Relaxed point defects in Mg2TeSe (R3m)

Each is one defect in a periodic cell, named by the atoms that it adds and removes. Nearby atoms may have rearranged, and its site needn't be the most stable one. Unless it was free, the lattice is the bulk crystal's, which may come from another functional.

One interstitial P atom (Mg24PSe12Te12, charge -3), relaxed in r2SCAN+rVV10:
49
Lattice="-8.7358 2.5218 -7.1566 -2.1839 -8.8263 -7.1566 -10.9197 1.2609 7.1566" pbc="T T T"
Se -10.927 -6.332 -11.634
Mg -10.586 -3.891 -10.818
Te -15.28 -3.804 -8.326
Te -4.4 -7.489 -8.142
Te -8.666 -0.105 -8.141
Te -8.719 -7.415 -8.02
Te -10.761 -3.874 -8.018
Mg -17.48 -5.147 -7.313
Mg -13.097 -5.023 -7.162
Mg -10.935 -1.285 -7.14
Mg -8.838 2.436 -7.042
Mg -4.727 -4.875 -6.91
Mg -6.569 -1.696 -6.916
Mg -8.41 -4.877 -6.782
P -6.556 -3.812 -5.429
Se -17.414 -4.994 -4.769
Se -19.561 -1.264 -4.763
Se -15.103 -1.165 -4.782
Se -13.283 -5.071 -4.586
Se -10.845 -1.3 -4.564
Se -13.086 2.585 -4.564
Se -3.881 -5.26 -4.42
Se -6.479 -0.772 -4.421
Se -9.184 -5.317 -4.304
Mg -17.296 -2.443 -4.264
Mg -4.654 -2.712 -4.07
Mg -6.519 -5.962 -4.04
Mg -8.396 -2.705 -4.035
Mg -11.26 -6.509 -3.76
Mg -15.422 -6.362 -3.793
Mg -13.047 -2.53 -3.848
Mg -10.942 1.23 -3.821
Mg -15.26 1.298 -3.847
Mg -6.46 1.563 -3.663
Te -17.499 -2.564 -1.647
Te -8.74 -2.526 -1.168
Te -4.307 -2.506 -1.194
Te -13.27 -2.563 -1.065
Te -15.392 1.107 -1.065
Te -11.04 -6.393 -0.978
Te -10.951 1.236 -1.022
Mg -10.999 -3.769 -0.15
Mg -6.492 -3.761 -0.176
Mg -13.146 -0.041 0.029
Mg -8.709 -0.023 -0.006
Mg -4.377 -0.03 0.015
Se -8.841 -0.158 2.57
Se -13.17 -0.057 2.592
Mg -11.022 -1.375 3.365

One interstitial P atom (Mg24PSe12Te12, charge -1), relaxed in r2SCAN+rVV10:
49
Lattice="-8.7358 2.5218 -7.1566 -2.1839 -8.8263 -7.1566 -10.9197 1.2609 7.1566" pbc="T T T"
Se -10.93 -6.254 -11.673
Mg -10.81 -3.718 -11.048
Te -6.464 -3.694 -8.383
Te -10.834 -3.708 -8.298
Te -4.348 -7.556 -8.159
Te -8.687 0.016 -8.205
Te -15.133 -3.842 -8.126
Mg -17.365 -5.066 -7.129
Mg -8.625 -4.895 -7.06
Mg -10.889 -1.226 -7.145
Mg -8.736 2.505 -7.061
Mg -12.886 -5.045 -7.026
P -7.69 -4.599 -4.789
Se -10.013 -4.818 -4.684
Se -19.55 -1.277 -4.661
Se -17.474 -4.974 -4.576
Se -4.195 -4.976 -4.619
Se -15.109 -1.25 -4.65
Se -10.834 -1.154 -4.586
Se -6.435 -1.022 -4.574
Se -13.323 -5.107 -4.496
Se -13.068 2.514 -4.527
Mg -12.935 -2.574 -3.86
Mg -8.585 -2.457 -3.906
Mg -4.392 -2.484 -3.857
Mg -17.306 -2.444 -3.95
Mg -15.439 -6.35 -3.785
Mg -15.217 1.215 -3.812
Mg -10.897 1.291 -3.781
Mg -6.532 1.413 -3.762
Mg -6.316 -6.337 -3.749
Mg -11.322 -6.622 -3.632
Te -13.05 -2.518 -1.079
Te -8.658 -2.511 -1.095
Te -4.318 -2.452 -1.076
Te -15.218 1.249 -1.042
Te -10.845 1.273 -0.992
Te -6.528 1.368 -0.975
Te -10.886 -6.367 -0.93
Mg -10.85 -3.768 -0.067
Mg -6.471 -3.788 -0.058
Mg -15.301 -3.728 -0.017
Mg -17.421 0.002 0.037
Mg -13.034 -0.008 0.031
Mg -8.661 -0.014 0.043
Mg -4.371 0.051 0.066
Se -8.741 -0.176 2.609
Se -13.08 -0.02 2.595
Mg -10.939 -1.354 3.329

One interstitial P atom (Mg24PSe12Te12, charge +3), relaxed in r2SCAN+rVV10:
49
Lattice="-8.7358 2.5218 -7.1566 -2.1839 -8.8263 -7.1566 -10.9197 1.2609 7.1566" pbc="T T T"
Mg -10.898 -6.292 -14.243
Se -10.907 -6.297 -11.715
Mg -10.906 -3.826 -10.916
Te -4.373 -7.757 -8.295
Te -8.896 0.092 -8.293
Te -8.594 -7.464 -8.152
Te -15.297 -3.955 -8.17
Te -10.763 -3.711 -8.154
Te -6.413 -3.702 -8.188
Mg -11.05 -1.189 -7.15
Mg -12.972 -4.961 -7.102
Mg -4.405 -5.469 -6.999
Mg -17.5 -4.979 -6.972
Mg -6.931 -1.077 -6.996
Mg -8.782 -5.068 -6.902
Se -15.319 -1.28 -4.671
Se -10.961 -1.238 -4.584
Se -13.105 2.475 -4.584
Se -4.366 -5.118 -4.521
Se -17.47 -5.049 -4.465
Se -13.055 -5.026 -4.54
Se -19.66 -1.256 -4.463
Se -6.614 -1.219 -4.517
Se -8.689 -5.014 -4.41
Mg -17.452 -2.51 -3.956
Mg -13.141 -2.495 -4.027
Mg -4.381 -2.53 -4
Mg -15.283 1.214 -4.025
Mg -15.238 -6.286 -3.893
Mg -10.908 1.268 -3.894
Mg -6.556 -6.384 -3.786
Mg -10.882 -6.281 -3.799
Mg -8.805 -2.482 -3.782
Mg -6.582 1.296 -3.757
Te -4.511 -2.61 -1.186
Te -13.254 -2.446 -1.069
Te -15.29 1.091 -1.069
Te -10.692 1.388 -1.131
Te -10.917 -6.301 -1.006
Te -8.883 -2.445 -1.008
Mg -6.692 -3.868 -0.112
P -15.288 -1.263 -0.018
Mg -4.374 -0.156 0.007
Mg -8.595 0.073 0.058
Mg -12.725 0.216 0.054
Mg -10.876 -3.838 0.187
Se -13.072 0.016 2.528
Se -8.694 0.035 2.62
Mg -10.876 -1.227 3.265

One interstitial P atom (Mg24PSe12Te12, charge -2, atomic moments summing to 0.5 μB), relaxed in r2SCAN+rVV10:
49
Lattice="-8.7358 2.5218 -7.1566 -2.1839 -8.8263 -7.1566 -10.9197 1.2609 7.1566" pbc="T T T"
Se -10.921 -6.326 -11.635
Mg -10.63 -3.886 -10.806
Te -15.286 -3.802 -8.342
Te -4.4 -7.523 -8.149
Te -8.699 -0.081 -8.148
Te -8.73 -7.454 -8.022
Te -10.802 -3.864 -8.021
Mg -17.463 -5.113 -7.266
Mg -13.127 -5.033 -7.161
Mg -10.965 -1.272 -7.151
Mg -8.823 2.45 -7.039
Mg -4.579 -4.964 -6.941
Mg -6.572 -1.516 -6.943
Mg -8.551 -4.957 -6.789
P -6.553 -3.805 -5.7
Se -17.421 -4.988 -4.7
Se -19.564 -1.274 -4.699
Se -15.114 -1.178 -4.746
Se -13.245 -5.079 -4.58
Se -10.853 -1.296 -4.58
Se -13.085 2.569 -4.579
Se -3.958 -5.242 -4.395
Se -6.502 -0.84 -4.396
Se -9.103 -5.274 -4.273
Mg -17.294 -2.439 -4.209
Mg -6.521 -6.042 -4.097
Mg -8.476 -2.657 -4.096
Mg -4.59 -2.671 -4.121
Mg -15.391 -6.359 -3.796
Mg -13.042 -2.546 -3.842
Mg -10.936 1.233 -3.819
Mg -15.264 1.301 -3.842
Mg -11.209 -6.487 -3.733
Mg -6.479 1.531 -3.65
Te -17.523 -2.574 -1.517
Te -8.736 -2.534 -1.186
Te -4.334 -2.52 -1.22
Te -13.229 -2.563 -1.052
Te -15.372 1.143 -1.053
Te -11.022 -6.384 -0.956
Te -10.941 1.235 -1.03
Mg -6.505 -3.772 -0.157
Mg -10.958 -3.771 -0.109
Mg -4.382 -0.061 0.006
Mg -13.13 -0.033 0.019
Mg -8.727 -0.049 -0.004
Se -13.165 -0.054 2.581
Se -8.823 -0.129 2.576
Mg -11.003 -1.351 3.36

One interstitial P atom (Mg24PSe12Te12, atomic moments summing to 0.5 μB), relaxed in r2SCAN+rVV10:
49
Lattice="-8.7358 2.5218 -7.1566 -2.1839 -8.8263 -7.1566 -10.9197 1.2609 7.1566" pbc="T T T"
Mg -10.9 -6.304 -14.238
Se -10.906 -6.262 -11.687
Mg -10.796 -3.751 -11.016
Te -10.916 -3.714 -8.259
Te -4.333 -7.546 -8.173
Te -15.232 -3.786 -8.222
Te -6.505 -3.718 -8.185
Te -8.69 0.021 -8.208
Mg -15.232 -1.255 -7.167
Mg -17.41 -5.042 -7.14
Mg -13.048 -5.031 -7.105
Mg -8.743 -4.968 -7.124
Mg -10.885 -1.21 -7.139
Se -9.909 -4.811 -4.682
P -7.682 -4.573 -4.661
Se -17.447 -4.957 -4.574
Se -4.164 -4.976 -4.593
Se -19.547 -1.302 -4.627
Se -15.166 -1.279 -4.598
Se -10.847 -1.164 -4.584
Se -6.392 -1.004 -4.566
Se -13.059 2.47 -4.564
Se -13.267 -5.083 -4.546
Mg -8.565 -2.3 -3.906
Mg -6.203 -6.432 -3.824
Mg -15.394 -6.328 -3.797
Mg -12.974 -2.55 -3.849
Mg -17.35 -2.47 -3.826
Mg -4.341 -2.466 -3.839
Mg -15.224 1.205 -3.816
Mg -10.876 1.286 -3.794
Mg -6.502 1.432 -3.767
Mg -11.337 -6.674 -3.71
Te -13.038 -2.505 -1.072
Te -8.667 -2.526 -1.122
Te -4.333 -2.483 -1.064
Te -15.207 1.269 -1.052
Te -10.899 -6.34 -1.011
Te -10.853 1.276 -1.015
Te -6.517 1.32 -0.975
Mg -10.85 -3.774 -0.042
Mg -15.229 -3.745 0.012
Mg -13.035 0.003 0.034
Mg -8.686 -0.035 0.013
Mg -4.331 0.02 0.035
Mg -17.406 0.078 0.048
Se -8.741 -0.207 2.573
Se -13.055 -0.003 2.596
Mg -10.942 -1.367 3.328

One interstitial P atom (Mg48PSe24Te24, charge +1), relaxed in r2SCAN+rVV10:
97
Lattice="4.3679 -12.609 -7.1566 8.7358 -10.0872 7.1566 -10.9197 -11.3481 0" pbc="T T T"
Se -2.188 -23.978 -4.604
Se -4.375 -20.181 -4.609
Se -0.022 -20.206 -4.576
Se -2.197 -16.403 -4.584
Se 2.157 -16.447 -4.595
Se -0.046 -12.606 -4.592
Se 4.317 -12.643 -4.61
Se 6.567 -16.432 -4.526
Se 2.167 -8.79 -4.527
Mg -4.402 -25.223 -4.055
Mg -6.566 -21.466 -4.061
Mg 0.01 -25.231 -3.859
Mg -2.209 -21.461 -3.893
Mg -4.377 -17.652 -3.862
Mg 2.104 -13.922 -3.937
Mg 2.18 -21.45 -3.841
Mg -0.028 -17.68 -3.842
Mg 4.34 -17.671 -3.81
Mg -2.2 -13.886 -3.834
Mg -0.017 -10.105 -3.81
Te 1.983 -13.992 -1.191
Te 6.46 -13.881 -1.2
Te 4.321 -10.168 -1.202
Te -0.015 -25.192 -1.067
Te 4.376 -25.21 -1.063
Te -2.155 -21.442 -1.071
Te 2.211 -21.428 -1.061
Te 6.55 -21.407 -1.071
Te -4.363 -17.698 -1.067
Te -0.008 -17.707 -1.063
Te -6.575 -13.902 -1.056
Te -2.257 -13.891 -1.056
Te -4.365 -10.098 -1.057
Te -2.17 -6.338 -1.066
Te 2.174 -28.977 -1.043
Te 4.351 -17.635 -1.031
Te 8.662 -17.518 -1.009
Te -0.001 -10.132 -1.032
Te 2.254 -6.442 -1.015
Te 10.893 -21.323 -0.871
Te 0.066 -2.603 -0.878
Mg 4.383 -30.244 -0.028
Mg 6.565 -26.464 0.004
Mg 2.184 -26.45 0.005
Mg 0.057 -22.681 0.024
Mg 4.386 -22.692 0.01
Mg 8.696 -22.701 0.008
Mg -2.172 -18.913 0.034
Mg 2.188 -18.917 0.029
Mg 6.526 -18.903 0.033
Mg -4.407 -15.17 0.018
Mg -0.125 -15.205 0.016
Mg 4.189 -15.089 -0.023
Mg 2.137 -11.533 -0.022
Mg -6.548 -11.364 -0.022
Mg -2.195 -11.376 0.022
Mg -4.366 -7.578 0.01
Mg -0.008 -7.609 0.03
Mg -2.222 -3.823 0.005
Mg -2.168 -26.366 0.114
Mg -6.461 -18.961 0.116
Mg 10.865 -18.767 0.072
P 4.986 -12.255 0.06
Mg 2.256 -3.912 0.074
Mg -3.906 -22.435 0.666
Se 4.4 -15.098 2.539
Se 2.226 -11.344 2.542
Se 2.183 -26.465 2.575
Se 0.051 -22.676 2.589
Se 4.38 -22.687 2.573
Se -2.15 -18.874 2.598
Se 2.206 -18.892 2.589
Se 6.562 -18.909 2.588
Se -4.361 -15.146 2.586
Se 0.022 -15.116 2.572
Se -2.176 -11.363 2.587
Se -0.003 -7.574 2.587
Se 8.744 -15.082 2.652
Se 4.407 -7.584 2.653
Se 6.771 -11.218 3.128
Mg 2.226 -23.949 3.321
Mg 4.379 -20.17 3.321
Mg 0.035 -20.148 3.329
Mg -2.152 -16.353 3.334
Mg 2.212 -16.366 3.308
Mg 6.541 -16.394 3.316
Mg 0.03 -12.598 3.312
Mg 4.453 -12.56 3.261
Mg 2.171 -8.841 3.314
Mg 0.023 -27.714 3.356
Mg -6.525 -16.387 3.365
Mg -2.002 -23.966 3.538
Mg -4.292 -20.009 3.546
Te -0.006 -20.175 6.102
Te 2.204 -16.378 6.086
Te 4.374 -12.599 6.067
Mg 8.722 -10.097 7.131

One interstitial P atom (Mg48PSe24Te24, charge +2, atomic moments summing to 0.5 μB), relaxed in r2SCAN+rVV10:
97
Lattice="4.3679 -12.609 -7.1566 8.7358 -10.0872 7.1566 -10.9197 -11.3481 0" pbc="T T T"
Se 4.316 -12.644 -4.651
Se -2.194 -23.972 -4.636
Se -4.381 -20.186 -4.635
Se -0.004 -20.186 -4.625
Se -2.199 -16.403 -4.625
Se 2.156 -16.418 -4.643
Se 6.553 -16.413 -4.611
Se -0.034 -12.627 -4.634
Se 2.166 -8.822 -4.607
Mg -4.397 -25.217 -4.117
Mg -6.564 -21.467 -4.121
Mg -2.187 -21.443 -3.959
Mg 2.118 -13.912 -3.972
Mg 0.004 -25.232 -3.909
Mg 2.179 -21.443 -3.889
Mg -0.027 -17.668 -3.897
Mg 4.339 -17.668 -3.933
Mg -4.382 -17.649 -3.916
Mg -2.207 -13.891 -3.88
Mg -0.028 -10.111 -3.926
Te -2.08 -21.375 -1.16
Te 4.366 -17.72 -1.158
Te 2.09 -13.921 -1.161
Te 6.473 -13.799 -1.179
Te 4.378 -10.189 -1.18
Te 2.155 -28.988 -1.082
Te -0.066 -25.193 -1.113
Te 4.344 -25.219 -1.083
Te 2.211 -21.441 -1.112
Te 6.547 -21.445 -1.098
Te -4.37 -17.725 -1.114
Te 0.033 -17.637 -1.111
Te 8.653 -17.552 -1.085
Te -6.557 -13.906 -1.094
Te -2.209 -13.89 -1.095
Te -4.392 -10.095 -1.101
Te -0.083 -10.075 -1.149
Te 2.234 -6.436 -1.083
Te -2.195 -6.316 -1.105
Te 10.883 -21.381 -1.006
Te 0.026 -2.591 -1.012
Mg 4.359 -30.257 -0.059
Mg -6.562 -11.368 -0.059
Mg -2.24 -3.799 -0.052
Mg 2.146 -26.458 -0.037
Mg 6.543 -26.474 -0.039
Mg 0.062 -22.688 -0.013
Mg 4.372 -22.704 -0.013
Mg 8.703 -22.736 -0.043
Mg -2.137 -18.868 -0.01
Mg 2.18 -18.938 -0.018
Mg 6.536 -18.94 -0.023
Mg 10.859 -18.833 -0.022
Mg 4.209 -15.298 -0.019
Mg -4.38 -15.178 -0.035
Mg -0.094 -15.171 0.041
P 4.706 -12.41 -0.049
Mg -2.234 -11.369 -0.022
Mg 1.952 -11.398 -0.013
Mg -4.375 -7.577 -0.032
Mg -0.031 -7.577 -0.026
Mg 2.224 -3.88 -0.026
Mg -2.126 -26.46 0.114
Mg -6.498 -18.874 0.117
Mg -3.997 -22.478 0.296
Se 2.172 -26.471 2.531
Se 0.038 -22.682 2.544
Se 4.373 -22.694 2.546
Se -2.151 -18.883 2.547
Se 2.197 -18.901 2.537
Se 6.545 -18.914 2.526
Se -4.361 -15.145 2.533
Se 4.384 -15.129 2.506
Se -2.186 -11.356 2.539
Se 2.188 -11.335 2.512
Se -0.003 -7.577 2.524
Se 0.015 -15.116 2.575
Se 8.738 -15.114 2.627
Se 4.387 -7.574 2.631
Se 6.688 -11.269 2.777
Mg 4.408 -12.584 3.197
Mg 0.028 -27.74 3.288
Mg 2.212 -23.954 3.283
Mg 0.028 -20.159 3.289
Mg 4.366 -20.179 3.278
Mg -6.535 -16.369 3.289
Mg -2.169 -16.369 3.302
Mg 2.19 -16.395 3.301
Mg 6.541 -16.417 3.287
Mg -0.007 -12.598 3.305
Mg 2.159 -8.824 3.294
Mg -2.063 -23.953 3.398
Mg -4.301 -20.074 3.403
Te 4.346 -12.618 5.99
Te -0.022 -20.185 6.066
Te 2.183 -16.391 6.068
Mg 8.706 -10.111 7.075
